Relaxed point defects in Sc5In3Mg4S16 (P2)

Each is one defect in a periodic cell, named by the atoms that it adds and removes. Nearby atoms may have rearranged, and its site needn't be the most stable one. Unless it was free, the lattice is the bulk crystal's, which may come from another functional.

F in place of one S atom (FIn6Mg8S31Sc10, charge +1), loosely relaxed in r2SCAN+rVV10:
56
Lattice="7.5597 -7.5773 0.0008 -7.5597 -7.5773 -0.0008 7.5231 0 -10.6609" pbc="T T T"
S 13.225 -7.424 -10.653
S 5.617 -11.455 -10.617
S 5.644 -7.425 -10.613
Sc 7.548 -5.656 -10.626
Sc 3.775 -5.623 -10.626
S 1.85 -7.411 -10.517
S 5.667 -3.892 -10.548
Mg 1.862 -9.533 -9.276
Mg 9.41 -9.47 -9.348
S 7.429 -13.191 -8.091
S 11.389 -5.702 -8.109
In 5.677 -15.148 -8.042
Sc 5.589 -11.396 -8.043
In 5.669 -7.576 -7.994
S 3.863 -5.669 -8.048
S 7.486 -5.677 -8.012
S 3.859 -1.915 -7.966
S 3.863 -9.503 -7.905
S 7.425 -9.506 -7.891
Sc 5.636 -3.822 -7.943
S 7.408 -1.936 -7.915
Mg 1.846 -5.689 -6.652
Mg 9.508 -5.977 -6.546
F 9.857 -7.683 -5.639
S 5.507 -11.409 -5.434
S 5.673 -7.764 -5.379
S -1.938 -7.693 -5.425
S 5.51 -3.654 -5.383
Sc 3.644 -1.73 -5.442
S 1.873 -11.393 -5.261
In 7.341 -9.723 -5.308
In -0.063 -9.553 -5.323
Sc 3.7 -9.557 -5.347
S 1.874 -7.733 -5.273
S 1.87 -3.609 -5.284
Mg 5.684 -5.7 -4.032
Mg -1.902 -5.771 -3.942
S 3.688 -9.542 -2.768
S 0.125 -1.908 -2.766
S 3.624 -1.837 -2.831
Sc 1.912 -11.407 -2.678
S 0.098 -9.539 -2.732
In 1.874 -7.608 -2.672
Sc 1.93 -3.835 -2.678
S 0.142 -13.313 -2.615
S -3.919 -5.741 -2.561
S 3.683 -5.677 -2.619
S 0.103 -5.642 -2.577
In -5.691 -7.645 -2.329
Mg -1.933 -9.429 -1.36
Mg 5.66 -9.474 -1.324
S 1.901 -11.468 -0.099
S 1.893 -7.447 -0.067
S 1.913 -3.882 -0.116
Sc -0.009 -13.191 -0.003
Sc 3.784 -5.679 -0.026

F in place of one S atom (FIn6Mg8S31Sc10, charge -1), loosely relaxed in r2SCAN+rVV10:
56
Lattice="7.5597 -7.5773 0.0008 -7.5597 -7.5773 -0.0008 7.5231 0 -10.6609" pbc="T T T"
S 9.426 -7.449 -10.657
S 5.661 -7.465 -10.583
S 13.206 -7.448 -10.626
Sc 7.547 -5.672 -10.62
S 5.624 -11.451 -10.546
S 5.661 -3.932 -10.515
Mg 1.866 -9.391 -9.381
Mg 9.411 -9.462 -9.276
S 3.864 -13.266 -8.099
S 7.438 -13.225 -8.073
Sc 5.616 -11.398 -8.03
In 5.656 -7.594 -7.963
S 3.853 -5.698 -8.042
S 7.483 -5.702 -8.003
Sc 5.65 -3.848 -7.973
S 3.893 -1.965 -7.955
In 5.671 -0.021 -8.019
S 3.839 -9.507 -7.906
S 7.439 -1.937 -7.93
S 7.429 -9.505 -7.811
Mg 9.521 -5.959 -6.589
Mg 1.849 -5.681 -6.643
F 9.962 -7.733 -5.975
S 5.501 -11.401 -5.437
S -1.924 -7.69 -5.393
S 5.539 -3.663 -5.429
Sc 3.651 -1.754 -5.371
In -0.046 -9.555 -5.315
Sc 3.684 -9.565 -5.336
S 5.648 -7.75 -5.335
S 1.881 -7.734 -5.297
S 1.869 -3.62 -5.256
S 1.872 -11.41 -5.231
In 7.337 -9.705 -5.178
Mg 5.622 -5.648 -4.005
Mg -1.863 -5.739 -3.917
In 9.328 -7.494 -3.024
S 3.651 -9.485 -2.757
S 3.764 -2.05 -2.824
S 0.129 -9.472 -2.72
In 1.878 -7.589 -2.652
S -0.019 -2.146 -2.669
Sc 1.9 -11.397 -2.605
S 3.652 -5.708 -2.577
Sc 1.94 -3.763 -2.614
S 3.768 -13.091 -2.501
S -0.064 -12.996 -2.507
S 0.137 -5.687 -2.549
Mg -1.9 -9.48 -1.344
Mg 5.586 -9.525 -1.275
S -5.684 -7.434 -0.178
Sc 0.028 -13.243 -0.023
S 1.907 -11.466 -0.021
Sc -3.793 -5.7 -0.01
Sc 3.794 -5.666 -0.002
S 1.912 -3.895 -0.042

F in place of one S atom (FIn6Mg8S31Sc10, charge +1), relaxed in HSE06:
56
Lattice="7.5597 -7.5773 0.0008 -7.5597 -7.5773 -0.0008 7.5231 0 -10.6609" pbc="T T T"
S 5.616 -11.46 -10.616
S 5.641 -7.424 -10.612
S 13.221 -7.425 -10.65
Sc 7.546 -5.662 -10.625
Sc 3.775 -5.627 -10.626
S 1.85 -7.41 -10.508
S 5.666 -3.897 -10.547
Mg 1.863 -9.539 -9.269
Mg 9.41 -9.475 -9.348
S 7.424 -13.196 -8.09
S 3.866 -5.672 -8.05
S 11.401 -5.698 -8.117
In 5.672 -15.149 -8.043
Sc 5.592 -11.394 -8.045
In 5.669 -7.575 -7.997
S 7.483 -5.684 -8.017
S 3.865 -1.924 -7.968
S 3.868 -9.501 -7.902
S 7.419 -9.504 -7.887
Sc 5.641 -3.826 -7.946
S 7.404 -1.93 -7.909
Mg 1.848 -5.688 -6.653
Mg 9.514 -5.959 -6.562
F 9.866 -7.67 -5.642
S 5.492 -11.419 -5.438
S 5.675 -7.767 -5.387
S -1.92 -7.697 -5.429
S 5.505 -3.646 -5.382
Sc 3.649 -1.721 -5.445
S 1.877 -11.388 -5.26
In 7.327 -9.74 -5.307
In -0.058 -9.558 -5.322
Sc 3.698 -9.551 -5.344
S 1.865 -7.735 -5.268
S 1.87 -3.603 -5.282
Mg 5.68 -5.699 -4.032
Mg -1.901 -5.777 -3.938
S 3.681 -9.534 -2.765
S 0.13 -1.901 -2.77
S 3.623 -1.836 -2.832
Sc 1.91 -11.403 -2.681
S 0.103 -9.53 -2.737
In 1.874 -7.602 -2.672
Sc 1.925 -3.83 -2.677
S 0.146 -13.315 -2.614
S -3.922 -5.739 -2.558
S 3.678 -5.672 -2.615
S 0.107 -5.643 -2.572
In -5.687 -7.643 -2.318
Mg -1.929 -9.431 -1.36
Mg 5.66 -9.475 -1.325
S 1.899 -11.475 -0.103
S 1.893 -7.448 -0.072
S 1.91 -3.889 -0.116
Sc -0.012 -13.195 -0.001
Sc 3.783 -5.681 -0.026

F in place of one S atom (FIn6Mg8S31Sc10, charge -1), loosely relaxed in HSE06:
56
Lattice="7.5597 -7.5773 0.0008 -7.5597 -7.5773 -0.0008 7.5231 0 -10.6609" pbc="T T T"
S 5.654 -7.468 -10.586
S 13.202 -7.448 -10.624
Sc 7.545 -5.682 -10.619
S 5.632 -11.466 -10.544
S 5.655 -3.948 -10.514
Mg 1.862 -9.396 -9.373
Mg 9.416 -9.465 -9.277
S 3.877 -13.251 -8.097
S 7.429 -13.225 -8.071
Sc 5.626 -11.383 -8.024
In 5.655 -7.599 -7.97
S 3.857 -5.703 -8.047
S 7.481 -5.709 -8.006
Sc 5.651 -3.85 -7.971
S 3.901 -1.969 -7.953
In 5.666 -0.019 -8.022
S 3.84 -9.506 -7.902
S 7.434 -1.932 -7.915
S 7.436 -9.495 -7.803
Mg 9.526 -5.943 -6.599
Mg 1.85 -5.674 -6.648
F 9.971 -7.727 -5.991
S 5.473 -11.421 -5.444
S -1.903 -7.693 -5.397
S 5.539 -3.648 -5.431
Sc 3.655 -1.74 -5.376
In -0.037 -9.563 -5.31
Sc 3.689 -9.557 -5.336
S 1.874 -7.731 -5.296
S 5.65 -7.736 -5.345
S 1.868 -3.605 -5.256
S 1.886 -11.403 -5.23
In 7.306 -9.723 -5.173
Mg 5.613 -5.634 -4.004
Mg -1.858 -5.74 -3.909
In 9.327 -7.485 -3.016
S 3.643 -9.489 -2.757
S 3.775 -2.066 -2.838
S 0.128 -9.472 -2.725
In 1.876 -7.594 -2.652
S -0.027 -2.164 -2.665
Sc 1.896 -11.397 -2.608
S 3.639 -5.707 -2.574
Sc 1.942 -3.757 -2.614
S 3.772 -13.073 -2.501
S -0.073 -12.98 -2.509
S 0.151 -5.687 -2.546
Mg -1.901 -9.492 -1.345
Mg 5.58 -9.534 -1.272
S -5.676 -7.437 -0.159
Sc 0.038 -13.254 -0.024
S 1.908 -11.467 -0.028
S 1.906 -7.449 0
Sc -3.8 -5.707 -0.014
Sc 3.793 -5.67 0.001
S 1.908 -3.902 -0.041
